Relaxed structures: C2/c Y2SiO5(11-1) on Pna21 CdP2(010)

2 cells of Y2SiO5(11-1) on 3 of CdP2(010), with [112] along [100]; the film is strained by +4.0% and −2.5% in the plane and +0.1% along its normal. The learned potential PET-MAD placed the film on the substrate, for up to three pairs of terminations. DFT then relaxed up to 6 Å on each side of the interface, with the rest of the substrate held and the rest of the film rigid, and the same atoms of each slab alone.

The interface (42 Cd, 160 O, 84 P, 32 Si and 64 Y atoms), relaxed in r2SCAN+rVV10:
382
Lattice="0 9.9192 0 -15.5102 0 0 0 0 56" pbc="T T F"
Cd -10.474 1.208 6.915
Cd -5.304 1.208 6.915
Cd -0.134 1.208 6.915
P -12.355 9.587 7.337
P -7.184 9.587 7.337
P -2.015 9.587 7.337
P -13.646 1.167 8.396
P -8.476 1.167 8.396
P -3.306 1.167 8.396
P -11.087 8.567 8.796
P -5.917 8.567 8.796
P -0.747 8.567 8.796
Cd -13.123 3.349 9.562
Cd -7.952 3.349 9.562
Cd -2.782 3.349 9.562
P -14.811 9.915 9.84
P -9.641 9.915 9.84
P -4.471 9.915 9.84
P -14.845 5.179 9.957
P -9.675 5.179 9.957
P -4.505 5.179 9.957
Cd -12.865 8.373 10.668
Cd -7.695 8.373 10.668
Cd -2.525 8.373 10.668
P -11.091 3.811 11.009
P -5.921 3.811 11.009
P -0.75 3.811 11.009
P -13.745 6.155 11.564
P -8.575 6.155 11.564
P -3.405 6.155 11.564
Cd -10.355 1.514 11.817
Cd -5.185 1.514 11.817
Cd -0.015 1.514 11.817
P -12.168 4.927 12.525
P -6.998 4.927 12.525
P -1.828 4.927 12.525
P -12.153 9.857 12.738
P -6.983 9.857 12.738
P -1.813 9.857 12.738
Cd -15.507 6.48 13.423
Cd -10.337 6.48 13.423
Cd -5.167 6.48 13.423
P -13.72 1.186 13.647
P -8.55 1.186 13.647
P -3.38 1.186 13.647
P -11.135 8.733 14.282
P -5.965 8.733 14.282
P -0.795 8.733 14.282
Cd -12.922 3.439 14.505
Cd -7.752 3.439 14.505
Cd -2.582 3.439 14.505
P -14.738 0.062 15.19
P -9.568 0.062 15.19
P -4.398 0.062 15.19
P -14.738 5.022 15.44
P -9.568 5.022 15.44
P -4.398 5.022 15.44
Cd -12.922 8.398 16.124
Cd -7.752 8.398 16.124
Cd -2.582 8.398 16.124
P -11.135 3.774 16.348
P -5.965 3.774 16.348
P -0.795 3.774 16.348
P -13.72 6.145 16.983
P -8.55 6.145 16.983
P -3.38 6.145 16.983
Cd -15.507 1.521 17.207
Cd -10.337 1.521 17.207
Cd -5.167 1.521 17.207
P -12.153 4.897 17.892
P -6.983 4.897 17.892
P -1.813 4.897 17.892
P -12.153 9.857 18.141
P -6.983 9.857 18.141
P -1.813 9.857 18.141
Cd -15.507 6.48 18.825
Cd -10.337 6.48 18.825
Cd -5.167 6.48 18.825
P -13.72 1.186 19.049
P -8.55 1.186 19.049
P -3.38 1.186 19.049
P -11.135 8.733 19.684
P -5.965 8.733 19.684
P -0.795 8.733 19.684
Cd -12.922 3.439 19.908
Cd -7.752 3.439 19.908
Cd -2.582 3.439 19.908
P -14.743 0.066 20.616
P -9.597 0.094 20.618
P -4.455 0.111 20.632
P -14.747 4.996 20.816
P -9.589 4.983 20.836
P -4.357 5.078 20.823
Cd -7.798 8.358 21.377
Cd -2.634 8.409 21.446
Cd -12.93 8.386 21.486
P -0.808 3.732 21.741
P -11.156 3.732 21.777
P -5.967 3.912 21.761
P -13.623 6.076 22.334
P -8.536 6.133 22.342
P -3.254 6.114 22.375
Cd -15.458 1.558 22.68
Cd -5.157 1.736 22.714
Cd -10.282 1.564 22.776
P -1.999 0.058 23.399
P -1.92 4.63 23.389
P -12.246 4.697 23.404
P -7.025 4.887 23.413
P -12.161 9.826 23.506
P -7.707 1.303 23.626
Cd -0.167 6.423 23.715
P -6.998 9.203 23.737
Cd -10.562 6.564 23.824
Cd -5.219 6.651 23.928
P -3.724 0.724 24.613
P -13.745 1.088 24.573
P -0.955 8.588 24.665
P -11.234 8.703 25.097
P -5.152 9.02 25.09
P -9.056 1.959 25.317
Cd -8.356 8.205 25.502
P -14.967 9.718 25.831
P -9.906 0.279 26.345
Cd -2.676 7.981 26.365
Cd -13.252 7.822 26.549
O -5.518 2.972 27.345
Y -4.884 0.916 27.45
O -13.258 3.108 27.445
Y -12.608 1.004 27.465
O -8.302 7.459 27.462
O -0.746 7.572 27.644
O -13.921 6.16 27.811
O -0.727 4.832 27.909
Y -15.352 2.844 28.037
Y -7.676 2.861 27.999
O -6.197 5.818 28.001
O -3.647 8.878 28.074
Si -0.004 6.235 28.232
O -12.011 8.793 28.157
O -8.651 4.842 28.308
Si -7.726 6.174 28.304
O -6.733 0.673 28.499
O -14.438 0.806 28.73
Y -4.798 4.441 28.82
O -1.606 1.63 28.907
Y -12.589 4.574 28.906
Y -8.463 9.276 28.889
Y -0.699 9.418 28.951
O -9.223 1.702 29.166
O -11.888 1.525 29.446
O -3.689 6.459 29.44
O -4.185 1.551 29.453
Si -3.776 8.096 29.517
O -11.504 6.486 29.562
Si -11.662 8.123 29.581
O -7.901 6.841 29.817
O -6.475 3.329 29.894
O -14.315 3.5 29.871
O -0.051 6.524 29.859
Si -2.755 2.143 29.963
Si -10.515 2.162 30.037
O -2.923 3.768 30.043
O -10.801 3.78 30.115
O -10.225 8.664 30.175
O -2.394 8.502 30.32
O -5.077 8.611 30.347
O -12.818 8.568 30.63
Y -13.55 0.82 30.845
Y -5.88 0.868 30.798
Y -9.71 5.794 30.816
Y -1.984 5.856 30.865
O -15.395 9.47 30.997
O -7.649 9.514 30.994
Si -6.787 3.849 31.415
Si -14.566 3.878 31.44
O -2.495 1.538 31.451
Y -6.678 7.466 31.538
O -10.406 1.554 31.551
O -8.358 4.129 31.641
Y -14.444 7.395 31.567
O -0.609 4.184 31.721
O -13.659 5.212 31.703
O -5.94 5.227 31.669
Y -9.503 9.462 32.202
O -13.995 2.597 32.273
O -6.215 2.608 32.311
Y -1.7 9.446 32.251
O -8.679 7.29 32.441
O -0.921 7.275 32.475
O -10.646 5.34 32.794
O -2.891 5.34 32.794
O -13.097 0.078 32.963
O -5.342 0.078 32.963
Y -9.843 3.149 33.027
Y -2.088 3.149 33.027
O -13.362 7.362 33.557
O -5.607 7.362 33.557
O -10.966 8.463 33.599
O -3.211 8.463 33.599
O -8.799 1.191 33.692
O -1.044 1.191 33.692
Y -12.638 5.15 33.704
Y -4.883 5.15 33.704
Si -12.535 8.74 33.846
Si -4.78 8.74 33.846
O -11.677 3.107 34.234
O -3.922 3.107 34.234
Y -13.463 1.838 34.437
Y -5.708 1.838 34.437
Y -9.602 6.762 34.372
Y -1.847 6.762 34.372
O -14.276 4.016 34.776
O -6.521 4.016 34.776
O -9.156 4.117 34.958
O -1.401 4.117 34.958
O -8.672 8.86 35.128
O -0.917 8.86 35.128
Si -8.767 0.581 35.203
Si -1.012 0.581 35.203
O -12.828 9.227 35.383
O -5.072 9.227 35.383
O -11.45 5.848 35.477
O -3.695 5.848 35.477
Si -7.755 4.577 35.656
Si 0.001 4.577 35.656
O -7.846 6.217 35.729
O -0.09 6.217 35.729
O -15.121 1.042 35.902
O -7.366 1.042 35.902
O -10.003 1.139 36.082
O -2.248 1.139 36.082
Y -10.812 3.318 36.422
Y -3.057 3.318 36.422
Y -14.675 8.315 36.488
Y -6.92 8.315 36.488
O -12.599 2.049 36.622
O -4.844 2.049 36.622
Si -11.74 6.336 37.014
Si -3.985 6.336 37.014
Y -11.639 0.006 37.157
Y -3.884 0.006 37.157
O -15.478 3.966 37.167
O -7.723 3.966 37.167
O -13.308 6.617 37.263
O -5.553 6.617 37.263
O -10.911 7.713 37.302
O -3.156 7.713 37.302
Y -14.432 2.009 37.831
Y -6.677 2.009 37.831
O -11.18 5.078 37.896
O -3.425 5.078 37.896
O -13.629 9.739 38.066
O -5.874 9.739 38.066
O -7.862 7.818 38.392
O -0.107 7.818 38.392
O -10.313 2.557 38.561
O -2.558 2.557 38.561
Y -14.814 5.628 38.626
Y -7.059 5.628 38.626
O -8.182 1.022 39.197
O -0.427 1.022 39.197
O -10.578 9.841 39.155
O -2.823 9.841 39.155
O -13.769 3.67 39.29
O -6.014 3.67 39.29
Y -9.853 7.629 39.302
Y -2.098 7.629 39.302
Si -9.751 1.3 39.444
Si -1.996 1.3 39.444
O -8.892 5.585 39.832
O -1.137 5.585 39.832
Y -10.679 4.317 40.035
Y -2.924 4.317 40.035
Y -14.573 9.241 39.971
Y -6.818 9.241 39.971
O -11.491 6.495 40.374
O -3.736 6.495 40.374
O -14.127 6.596 40.557
O -6.372 6.596 40.557
O -13.643 1.42 40.726
O -5.888 1.42 40.726
Si -13.738 3.059 40.801
Si -5.983 3.059 40.801
O -10.043 1.787 40.981
O -2.288 1.787 40.981
O -8.666 8.327 41.075
O -0.911 8.327 41.075
Si -12.725 7.055 41.255
Si -4.97 7.055 41.255
O -12.816 8.695 41.327
O -5.061 8.695 41.327
O -12.337 3.521 41.5
O -4.582 3.521 41.5
O -14.974 3.617 41.68
O -7.219 3.617 41.68
Y -8.028 5.797 42.021
Y -0.273 5.797 42.021
Y -11.891 0.875 42.087
Y -4.136 0.875 42.087
O -9.815 4.528 42.221
O -2.059 4.528 42.221
Si -8.956 8.815 42.612
Si -1.201 8.815 42.612
Y -8.854 2.485 42.756
Y -1.099 2.485 42.756
O -12.694 6.445 42.765
O -4.939 6.445 42.765
O -8.127 0.272 42.901
O -0.372 0.272 42.901
O -10.524 9.095 42.861
O -2.769 9.095 42.861
Y -11.648 4.488 43.43
Y -3.893 4.488 43.43
O -8.396 7.556 43.495
O -0.641 7.556 43.495
O -10.845 2.298 43.664
O -3.09 2.298 43.664
O -12.852 0.345 43.955
O -5.097 0.345 43.955
O -15.213 5.031 44.101
O -7.458 5.031 44.101
Y -12.016 8.132 44.215
Y -4.261 8.132 44.215
O -7.782 2.416 44.739
O -0.027 2.416 44.739
O -13.106 3.502 44.845
O -5.351 3.502 44.845
Y -14.808 0.2 44.932
Y -7.053 0.2 44.932
Si -14.683 3.773 44.995
Si -6.928 3.773 44.995
O -11.258 6.118 44.987
O -3.503 6.118 44.987
O -13.791 8.063 45.51
O -6.035 8.063 45.51
Y -7.783 6.777 45.586
Y -0.028 6.777 45.586
Y -11.714 1.807 45.675
Y -3.959 1.807 45.675
O -8.593 8.902 46.136
O -0.838 8.902 46.136
O -11.274 9.151 46.109
O -3.518 9.151 46.109
O -10.634 3.884 46.265
O -2.879 3.884 46.265
Si -10.94 5.481 46.447
Si -3.185 5.481 46.447
O -15.048 4.319 46.504
O -7.293 4.319 46.504
O -13.618 0.938 46.576
O -5.863 0.938 46.576
O -9.501 6.127 46.899
O -1.746 6.127 46.899
O -9.865 1.167 47.026
O -2.11 1.167 47.026
Si -9.89 9.438 46.977
Si -2.135 9.438 46.977
O -12.073 5.878 47.564
O -4.318 5.878 47.564
Y -12.87 8.298 47.582
Y -5.115 8.298 47.582
Y -8.983 3.159 47.674
Y -1.228 3.159 47.674
O -14.613 6.9 47.967
O -6.858 6.9 47.967
O -12.503 2.688 48.102
O -4.748 2.688 48.102
Si -13.59 1.448 48.157
Si -5.835 1.448 48.157
Y -13.87 4.54 48.288
Y -6.115 4.54 48.288
O -10.104 8.605 48.358
O -2.349 8.605 48.358
O -14.953 2.268 48.511
O -7.198 2.268 48.511
Y -8.78 6.801 48.785
Y -1.025 6.801 48.785
O -13.283 0.05 48.909
O -5.527 0.05 48.909
O -8.285 4.734 49.117
O -0.53 4.734 49.117

The strained slab of C2/c Y2SiO5(11-1) alone (160 O, 32 Si and 64 Y atoms), relaxed in r2SCAN+rVV10:
256
Lattice="0 9.9192 0 -15.5102 0 0 0 0 35.84" pbc="T T F"
O -5.458 2.887 7.05
O -13.213 2.886 7.05
O -8.236 7.575 7.244
O -0.478 7.575 7.242
Y -12.725 0.818 7.372
Y -4.972 0.818 7.371
O -14.306 5.362 7.626
O -6.554 5.361 7.624
Y -15.387 3.093 7.848
Y -7.633 3.093 7.848
O -11.361 8.968 7.806
O -3.61 8.966 7.804
O -9 4.931 8.032
O -1.243 4.931 8.029
Si -7.92 6.175 7.989
Si -0.163 6.175 7.988
O -14.655 0.724 8.174
O -6.902 0.725 8.173
Y -12.528 4.474 8.486
Y -4.775 4.474 8.485
O -9.444 1.764 8.574
O -1.688 1.763 8.573
Y -8.655 9.257 8.566
Y -0.897 9.255 8.566
O -11.646 6.473 9.114
O -3.891 6.473 9.114
Si -11.607 8.119 9.177
Si -3.853 8.119 9.175
O -12.017 1.513 9.256
O -4.262 1.512 9.255
O -14.226 3.309 9.642
O -6.471 3.309 9.642
O -7.883 6.673 9.57
O -0.13 6.675 9.569
Si -10.571 2.152 9.698
Si -2.815 2.152 9.697
O -10.87 3.75 9.889
O -3.115 3.75 9.886
O -12.914 8.659 9.995
O -5.159 8.659 9.996
O -10.23 8.383 10.057
O -2.475 8.385 10.055
Y -9.79 5.83 10.486
Y -2.035 5.83 10.486
Y -13.731 0.852 10.569
Y -5.976 0.852 10.568
O -15.472 9.478 10.626
O -7.717 9.478 10.626
O -10.235 1.505 11.149
O -2.48 1.506 11.148
Si -14.58 3.858 11.152
Si -6.824 3.857 11.152
Y -14.447 7.426 11.212
Y -6.692 7.426 11.212
O -8.399 4.138 11.31
O -0.644 4.138 11.309
O -13.716 5.212 11.399
O -5.96 5.212 11.399
Y -9.478 9.417 11.942
Y -1.724 9.418 11.941
O -14.053 2.598 12.045
O -6.297 2.597 12.045
O -8.647 7.279 12.181
O -0.893 7.279 12.181
O -10.659 5.333 12.482
O -2.904 5.333 12.482
O -13.11 0.071 12.651
O -5.355 0.071 12.651
Y -9.856 3.142 12.715
Y -2.101 3.142 12.715
O -13.376 7.355 13.244
O -5.62 7.355 13.244
O -10.98 8.456 13.287
O -3.224 8.456 13.287
O -8.812 1.184 13.38
O -1.057 1.184 13.38
Y -12.651 5.144 13.392
Y -4.896 5.144 13.392
Si -12.549 8.733 13.534
Si -4.793 8.733 13.534
O -11.69 3.1 13.921
O -3.935 3.1 13.921
Y -13.476 1.831 14.124
Y -5.721 1.831 14.124
Y -9.616 6.756 14.06
Y -1.861 6.756 14.06
O -14.289 4.009 14.464
O -6.534 4.009 14.464
O -9.17 4.11 14.646
O -1.414 4.11 14.646
O -8.685 8.853 14.816
O -0.93 8.853 14.816
Si -8.781 0.574 14.891
Si -1.026 0.574 14.891
O -12.841 9.221 15.07
O -5.086 9.221 15.07
O -11.464 5.841 15.164
O -3.708 5.841 15.164
Si -7.768 4.57 15.344
Si -0.013 4.57 15.344
O -7.859 6.21 15.417
O -0.104 6.21 15.417
O -15.134 1.036 15.59
O -7.379 1.036 15.59
O -10.016 1.132 15.77
O -2.261 1.132 15.77
Y -10.826 3.312 16.11
Y -3.071 3.312 16.11
Y -14.688 8.308 16.176
Y -6.933 8.308 16.176
O -12.612 2.043 16.31
O -4.857 2.043 16.31
Si -11.753 6.329 16.702
Si -3.998 6.329 16.702
Y -11.652 -0.001 16.845
Y -3.897 -0.001 16.845
O -15.491 3.96 16.855
O -7.736 3.96 16.855
O -13.322 6.61 16.95
O -5.566 6.61 16.95
O -10.925 7.706 16.99
O -3.169 7.706 16.99
Y -14.446 2.002 17.519
Y -6.691 2.002 17.519
O -11.193 5.071 17.584
O -3.438 5.071 17.584
O -13.642 9.732 17.754
O -5.887 9.732 17.754
O -7.875 7.812 18.08
O -0.12 7.812 18.08
O -10.326 2.55 18.249
O -2.571 2.55 18.249
Y -14.827 5.621 18.314
Y -7.072 5.621 18.314
O -10.591 9.834 18.843
O -2.836 9.834 18.843
O -8.195 1.016 18.885
O -0.44 1.016 18.885
O -13.783 3.663 18.978
O -6.027 3.663 18.978
Y -9.867 7.622 18.99
Y -2.111 7.622 18.99
Si -9.764 1.293 19.132
Si -2.009 1.293 19.132
O -8.905 5.579 19.52
O -1.15 5.579 19.52
Y -10.692 4.31 19.723
Y -2.937 4.31 19.723
Y -14.586 9.234 19.658
Y -6.831 9.234 19.658
O -11.505 6.488 20.062
O -3.749 6.488 20.062
O -14.14 6.589 20.244
O -6.385 6.589 20.244
O -13.656 1.413 20.414
O -5.901 1.413 20.414
Si -13.751 3.053 20.489
Si -5.996 3.053 20.489
O -10.056 1.78 20.669
O -2.301 1.78 20.669
O -8.679 8.32 20.763
O -0.924 8.32 20.763
Si -12.739 7.049 20.942
Si -4.983 7.049 20.942
O -12.829 8.689 21.015
O -5.074 8.689 21.015
O -12.35 3.514 21.188
O -4.595 3.514 21.188
O -14.987 3.611 21.368
O -7.232 3.611 21.368
Y -8.041 5.79 21.708
Y -0.286 5.79 21.708
Y -11.904 0.868 21.774
Y -4.149 0.868 21.774
O -9.828 4.521 21.909
O -2.073 4.521 21.909
Si -8.969 8.808 22.3
Si -1.214 8.808 22.3
Y -8.867 2.478 22.443
Y -1.112 2.478 22.443
O -12.707 6.439 22.453
O -4.952 6.439 22.453
O -10.537 9.089 22.549
O -2.782 9.089 22.549
O -8.14 0.266 22.588
O -0.385 0.266 22.588
Y -11.661 4.481 23.118
Y -3.906 4.481 23.118
O -8.409 7.55 23.182
O -0.654 7.55 23.182
O -10.858 2.291 23.352
O -3.103 2.291 23.352
O -12.866 0.339 23.643
O -5.111 0.339 23.643
O -15.226 5.024 23.788
O -7.471 5.024 23.788
Y -12.029 8.125 23.903
Y -4.274 8.125 23.903
O -7.795 2.409 24.426
O -0.04 2.409 24.426
O -13.12 3.495 24.533
O -5.364 3.495 24.533
Y -14.821 0.193 24.619
Y -7.066 0.193 24.619
Si -14.696 3.767 24.683
Si -6.941 3.767 24.683
O -11.271 6.111 24.675
O -3.516 6.111 24.675
O -13.804 8.056 25.198
O -6.049 8.056 25.198
Y -7.796 6.77 25.274
Y -0.041 6.77 25.274
Y -11.727 1.801 25.363
Y -3.972 1.801 25.363
O -8.606 8.896 25.824
O -0.851 8.896 25.824
O -11.287 9.145 25.796
O -3.532 9.145 25.796
O -10.647 3.877 25.953
O -2.892 3.877 25.953
Si -10.953 5.474 26.134
Si -3.198 5.474 26.134
O -15.062 4.312 26.192
O -7.306 4.312 26.192
O -13.632 0.932 26.264
O -5.876 0.932 26.264
O -9.514 6.12 26.587
O -1.759 6.12 26.587
O -9.878 1.16 26.714
O -2.123 1.16 26.714
Si -9.903 9.432 26.664
Si -2.148 9.432 26.664
O -12.086 5.872 27.252
O -4.331 5.872 27.252
Y -12.883 8.292 27.269
Y -5.128 8.292 27.269
Y -8.996 3.153 27.362
Y -1.241 3.153 27.362
O -14.626 6.894 27.655
O -6.871 6.894 27.655
Si -13.603 1.441 27.845
Si -5.848 1.441 27.845
O -12.517 2.681 27.79
O -4.761 2.681 27.79
Y -13.883 4.533 27.976
Y -6.128 4.533 27.976
O -10.117 8.598 28.046
O -2.362 8.598 28.046
O -14.966 2.261 28.199
O -7.211 2.261 28.199
Y -8.793 6.794 28.473
Y -1.038 6.794 28.473
O -13.296 0.044 28.597
O -5.541 0.044 28.597
O -8.298 4.727 28.805
O -0.543 4.727 28.805
